Relaxed structures from a DFT study of a vacancy of B in free-standing monolayer h-BN

They can include metastable forms and reference structures, such as a clean host or a free molecule. Learned potentials proposed many of the starting structures, and made any amorphous part.

A slab (B80N81, charge -2, net moment 1 μB), relaxed in rev-vdW-DF2:
161
Lattice="22.5838 0 0 -11.2919 19.5581 0 0 0 16" pbc="T T F"
N 9.931 18.772 7.4
B 9.996 17.449 7.785
B 8.818 19.49 7.784
N 20.088 1.418 8.007
N 11.272 16.688 8.008
N 17.567 1.438 8.12
B 18.862 2.135 8.101
N 10.029 14.495 8.123
B 11.28 15.267 8.103
N 8.752 16.645 8.064
B 7.518 17.379 8.114
N 7.499 18.815 8.062
B 6.282 19.539 8.148
B 21.367 2.091 8.249
B 16.331 2.158 8.193
N 16.318 3.615 8.212
N 18.832 3.606 8.193
B -2.487 4.317 8.248
B 17.588 4.325 8.217
N 11.29 12.324 8.215
B 10.034 13.064 8.196
B 12.54 13.069 8.219
N 7.512 14.48 8.246
N 12.539 14.506 8.195
B -8.797 15.246 8.249
B 8.77 15.229 8.15
N 6.249 16.647 8.234
B 12.494 17.459 8.25
N 5.004 18.824 8.244
N 15.058 1.443 8.255
B 13.812 2.167 8.298
N -1.245 3.603 8.288
N 13.807 3.62 8.287
B 12.556 4.344 8.323
B 15.071 4.338 8.253
N -2.502 5.786 8.289
N 12.552 5.796 8.312
N 15.062 5.793 8.263
N 17.573 5.787 8.251
B -3.752 6.505 8.279
B -1.25 6.506 8.346
B 11.298 6.523 8.335
B 13.81 6.519 8.284
B 16.323 6.511 8.262
N -3.761 7.964 8.304
N 11.296 7.973 8.313
N 13.805 7.97 8.279
N 16.314 7.966 8.275
B -5.014 8.689 8.295
B -2.508 8.686 8.34
B 10.04 8.702 8.324
B 12.551 8.701 8.285
B 15.061 8.695 8.275
N -5.019 10.141 8.309
N 10.038 10.147 8.29
N 12.548 10.148 8.265
N 15.056 10.146 8.276
B -6.274 10.872 8.295
B -3.765 10.865 8.34
B 8.782 10.878 8.301
B 11.292 10.883 8.255
B 13.801 10.88 8.262
N -6.275 12.319 8.304
N 6.265 12.312 8.346
N 8.779 12.319 8.259
N 13.798 12.325 8.252
B -5.023 13.044 8.339
B 7.522 13.046 8.284
B -7.534 13.056 8.279
N -7.532 14.498 8.289
N 5.004 14.479 8.346
B -6.282 15.222 8.346
B 6.264 15.21 8.277
N -8.794 16.679 8.288
N 3.749 16.652 8.345
B 5.013 17.378 8.276
N 2.503 18.828 8.343
B 3.767 19.55 8.281
B 10.038 -0.002 8.431
N 10.043 1.448 8.427
N 12.55 1.447 8.352
B 11.298 2.171 8.383
N 8.79 3.624 8.448
N 11.298 3.623 8.369
B 0.002 4.322 8.393
B 10.042 4.347 8.4
N 0.001 5.793 8.394
N 7.534 5.8 8.449
N 10.043 5.798 8.379
B 1.252 6.511 8.435
B 8.786 6.523 8.4
N -1.255 7.966 8.362
N 1.253 7.969 8.427
N 6.276 7.973 8.428
N 8.786 7.973 8.371
B -0.002 8.686 8.398
B 2.506 8.689 8.437
B 5.017 8.694 8.432
B 7.529 8.699 8.385
N -2.511 10.139 8.357
N -0.004 10.14 8.404
N 2.505 10.14 8.428
N 5.016 10.142 8.41
N 7.528 10.145 8.354
B -1.258 10.862 8.387
B 1.25 10.862 8.419
B 3.759 10.864 8.416
B 6.271 10.869 8.371
N -3.767 12.314 8.356
N -1.259 12.312 8.399
N 1.248 12.311 8.42
N 3.755 12.31 8.404
B -2.514 13.038 8.386
B -0.006 13.035 8.414
B 2.503 13.035 8.411
B 5.012 13.038 8.368
N -5.021 14.489 8.362
N -2.513 14.485 8.404
N -0.007 14.483 8.419
N 2.499 14.481 8.403
B -3.77 15.213 8.397
B -1.26 15.21 8.418
B 1.249 15.208 8.411
B 3.757 15.208 8.367
N -6.275 16.663 8.393
N -3.764 16.659 8.425
N -1.258 16.657 8.427
N 1.247 16.655 8.403
B -7.548 17.399 8.393
B -5.028 17.387 8.434
B -2.514 17.383 8.436
B -0.004 17.382 8.415
B 2.505 17.38 8.366
N -0.001 18.831 8.409
B 1.256 19.554 8.369
B 2.479 0 8.541
B 5.013 -0.001 8.51
B 7.527 -0.001 8.476
N 7.537 1.45 8.492
N 0.024 1.486 8.5
B 1.239 2.147 8.541
B 6.272 2.172 8.524
B 8.785 2.172 8.457
N 1.266 3.634 8.489
N 6.282 3.627 8.519
B 2.506 4.342 8.511
B 5.017 4.346 8.525
B 7.529 4.347 8.474
N 2.513 5.803 8.478
N 5.024 5.802 8.493
B 3.762 6.519 8.477
B 6.274 6.522 8.458
N 3.764 7.972 8.453
N -9.993 18.836 8.501
N -7.512 18.838 8.489
N -5.01 18.833 8.477
N -2.505 18.832 8.451
N 2.532 1.462 8.6
N 5.033 1.453 8.553
B 3.758 2.17 8.576
N 3.774 3.632 8.554

A slab (B143N144, charge -2, net moment 1 μB), relaxed in r2SCAN+rVV10:
287
Lattice="29.9931 0 0 -14.9966 25.9748 0 0 0 16" pbc="T T F"
N 13.646 25.195 7.397
B 13.706 23.878 7.773
B 12.535 25.905 7.773
N 27.509 1.41 7.997
N 12.464 23.072 8.035
N 14.976 23.119 7.999
N 11.216 25.233 8.035
N 24.997 1.431 8.091
B 26.288 2.123 8.081
N 13.737 20.932 8.094
B 12.483 21.664 8.115
B 14.983 21.705 8.083
B 11.236 23.804 8.079
B 10.006 25.954 8.113
N 22.495 1.435 8.208
B 23.767 2.146 8.155
B 28.785 2.076 8.239
B 21.257 2.155 8.246
N 21.25 3.602 8.234
N 23.753 3.599 8.173
N 26.258 3.59 8.169
B -2.473 4.295 8.23
B 22.513 4.316 8.207
B 25.021 4.304 8.185
N 22.503 5.766 8.22
N 25.005 5.762 8.217
B 21.258 6.486 8.24
B 23.761 6.479 8.224
N 21.251 7.934 8.244
N 23.752 7.931 8.241
B 22.505 8.651 8.244
N 17.496 14.437 8.242
B 16.246 15.167 8.24
B 18.745 15.164 8.243
N 13.745 16.602 8.237
N 16.245 16.605 8.22
N 18.744 16.604 8.24
B 12.495 17.332 8.25
B 14.994 17.339 8.21
B 17.492 17.338 8.224
N 12.491 18.764 8.212
N 14.993 18.771 8.176
N 17.492 18.774 8.219
B 11.24 19.489 8.238
B 13.742 19.509 8.158
B 16.238 19.517 8.187
N 11.229 20.915 8.203
N 16.238 20.945 8.172
B 9.987 21.644 8.232
B -12.513 21.685 8.233
N 9.97 23.073 8.191
B 8.741 23.802 8.231
B 16.191 23.89 8.241
N 8.731 25.241 8.2
B 7.501 25.964 8.234
N 19.996 1.438 8.297
B 18.753 2.16 8.326
N -1.237 3.586 8.276
N 18.75 3.605 8.307
B 17.503 4.326 8.336
B 20.007 4.322 8.266
N -2.489 5.762 8.268
N 17.501 5.771 8.32
N 20.001 5.769 8.26
B -3.733 6.475 8.251
B -1.242 6.478 8.334
B 16.252 6.493 8.346
B 18.755 6.49 8.284
N -3.743 7.931 8.276
N -1.246 7.934 8.349
N 16.251 7.938 8.328
N 18.751 7.936 8.275
B -4.989 8.648 8.264
B -2.494 8.648 8.319
B 17.502 8.659 8.294
B 20.004 8.655 8.256
N -4.995 10.098 8.281
N -2.498 10.099 8.336
N 15 10.105 8.329
N 17.499 10.103 8.28
N 19.999 10.101 8.254
N 22.499 10.099 8.253
B -6.243 10.819 8.271
B -3.746 10.817 8.315
B 13.75 10.829 8.347
B 16.25 10.828 8.294
B 18.75 10.825 8.261
B 21.25 10.822 8.253
N -6.247 12.265 8.284
N -3.749 12.264 8.331
N 13.749 12.271 8.322
N 16.248 12.271 8.275
N 18.748 12.269 8.253
N 21.247 12.267 8.256
B -7.496 12.988 8.273
B -4.998 12.985 8.314
B 12.498 12.996 8.338
B 14.998 12.997 8.285
B 17.498 12.996 8.255
B 19.997 12.993 8.252
N -7.498 14.432 8.282
N -5 14.43 8.33
N 12.497 14.435 8.31
N 14.997 14.437 8.261
N 19.996 14.435 8.251
B -8.749 15.159 8.27
B -6.25 15.154 8.313
B 11.247 15.161 8.329
B 13.747 15.166 8.269
N -8.749 16.6 8.28
N -6.25 16.596 8.331
N 11.244 16.598 8.301
B -10.002 17.33 8.263
B -7.501 17.322 8.314
B 9.993 17.321 8.325
N -10 18.768 8.276
N -7.499 18.762 8.336
N 9.986 18.755 8.299
B -11.256 19.505 8.252
B -8.754 19.491 8.319
B 8.74 19.48 8.328
N -11.252 20.938 8.27
N 8.73 20.914 8.303
B 7.49 21.641 8.329
B -10.008 21.66 8.336
N -12.51 23.111 8.28
N 7.48 23.078 8.301
B 6.244 23.804 8.325
N 6.239 25.246 8.296
B 5 25.969 8.321
B 14.997 -0.002 8.449
N 14.999 1.442 8.438
N 17.497 1.441 8.373
B 16.251 2.162 8.397
N 13.751 3.608 8.449
N 16.25 3.607 8.381
B 0.003 4.301 8.389
B 15.001 4.328 8.407
N 0.004 5.769 8.391
N 15.001 5.773 8.39
B 1.248 6.484 8.446
B 13.751 6.495 8.414
N 1.251 7.939 8.441
N 13.751 7.939 8.394
B 0.001 8.651 8.399
B 12.5 8.661 8.414
B 15.001 8.661 8.35
N 0 10.102 8.406
N 10.001 10.105 8.449
N 12.5 10.105 8.39
B -1.249 10.818 8.377
B 1.248 10.819 8.44
B 11.249 10.828 8.408
N -1.251 12.265 8.391
N 1.247 12.266 8.446
N 8.749 12.269 8.439
N 11.249 12.27 8.382
B -2.5 12.984 8.369
B -0.003 12.984 8.424
B 9.998 12.992 8.4
N -2.502 14.429 8.385
N -0.004 14.429 8.436
N 7.495 14.43 8.433
N 9.996 14.433 8.376
B -1.253 15.149 8.418
B -3.751 15.151 8.366
B 6.245 15.151 8.445
B 8.746 15.155 8.395
N -3.751 16.594 8.385
N -1.254 16.593 8.433
N 6.242 16.591 8.433
N 8.742 16.593 8.375
B -5.002 17.317 8.368
B -2.503 17.315 8.418
B 4.994 17.314 8.445
B 7.493 17.316 8.397
N -5 18.759 8.391
N -2.503 18.757 8.436
N 4.989 18.754 8.434
N 7.487 18.753 8.379
B -6.253 19.484 8.378
B -3.753 19.48 8.425
B 3.743 19.478 8.445
B 6.242 19.478 8.399
N -8.748 20.928 8.351
N -6.248 20.924 8.408
N -3.75 20.922 8.446
N 3.74 20.919 8.434
N 6.235 20.916 8.38
B -7.504 21.65 8.401
B -5.003 21.646 8.442
B 2.495 21.642 8.444
B 4.992 21.641 8.398
N -9.998 23.093 8.394
N -7.496 23.088 8.444
N 2.493 23.084 8.431
N 4.987 23.082 8.376
B -11.27 23.827 8.392
B -8.758 23.813 8.45
B 1.247 23.808 8.443
B 3.746 23.806 8.394
N 3.744 25.249 8.371
N 1.248 25.251 8.431
B 2.501 25.972 8.392
B 2.468 0.002 8.539
B 4.992 -0.001 8.532
B 7.496 -0.001 8.526
B 9.997 -0.001 8.513
B 12.497 -0.001 8.489
N 10.004 1.443 8.528
N 12.501 1.443 8.49
N 0.027 1.475 8.492
B 1.236 2.136 8.538
B 8.747 2.163 8.548
B 11.249 2.164 8.51
B 13.749 2.164 8.46
N 1.262 3.619 8.493
N 11.253 3.609 8.507
B 2.495 4.323 8.53
B 9.999 4.329 8.527
B 12.5 4.329 8.472
N 2.504 5.781 8.503
N 10.003 5.775 8.515
N 12.502 5.774 8.458
B 3.747 6.492 8.523
B 6.247 6.494 8.547
B 8.748 6.494 8.526
B 11.25 6.495 8.478
N 3.751 7.943 8.506
N 6.252 7.942 8.527
N 8.752 7.941 8.507
N 11.252 7.94 8.458
B 2.497 8.654 8.472
B 4.997 8.658 8.511
B 7.498 8.66 8.509
B 9.999 8.661 8.472
N 2.499 10.104 8.468
N 4.999 10.105 8.497
N 7.5 10.105 8.489
B 3.747 10.821 8.482
B 6.247 10.824 8.488
B 8.749 10.826 8.46
N 3.747 12.267 8.477
N 6.248 12.268 8.474
B 2.496 12.985 8.464
B 4.996 12.987 8.474
B 7.497 12.989 8.45
N 2.495 14.429 8.466
N 4.995 14.429 8.466
B 1.246 15.149 8.456
B 3.745 15.15 8.467
N 1.244 16.592 8.462
N 3.743 16.592 8.463
B -0.005 17.314 8.454
B 2.494 17.314 8.465
N -0.005 18.756 8.462
N 2.492 18.755 8.463
B -1.254 19.479 8.456
B 1.245 19.478 8.464
N -1.253 20.921 8.466
N 1.244 20.92 8.462
B -2.503 21.644 8.464
B -0.004 21.643 8.466
N -4.997 23.087 8.47
N -2.5 23.086 8.477
N -0.003 23.086 8.465
B -6.253 23.81 8.475
B -3.752 23.809 8.483
B -1.252 23.808 8.473
N -13.705 25.261 8.493
N -11.231 25.258 8.495
N -8.738 25.253 8.506
N -6.242 25.252 8.509
N -3.746 25.252 8.499
N -1.249 25.252 8.474
N 5.014 1.447 8.585
N 7.508 1.444 8.557
N 2.523 1.457 8.603
B 3.742 2.161 8.596
B 6.245 2.162 8.578
N 3.76 3.618 8.583
N 6.257 3.612 8.585
N 8.755 3.61 8.554
B 4.995 4.328 8.577
B 7.497 4.328 8.566
N 5.004 5.78 8.555
N 7.504 5.777 8.553
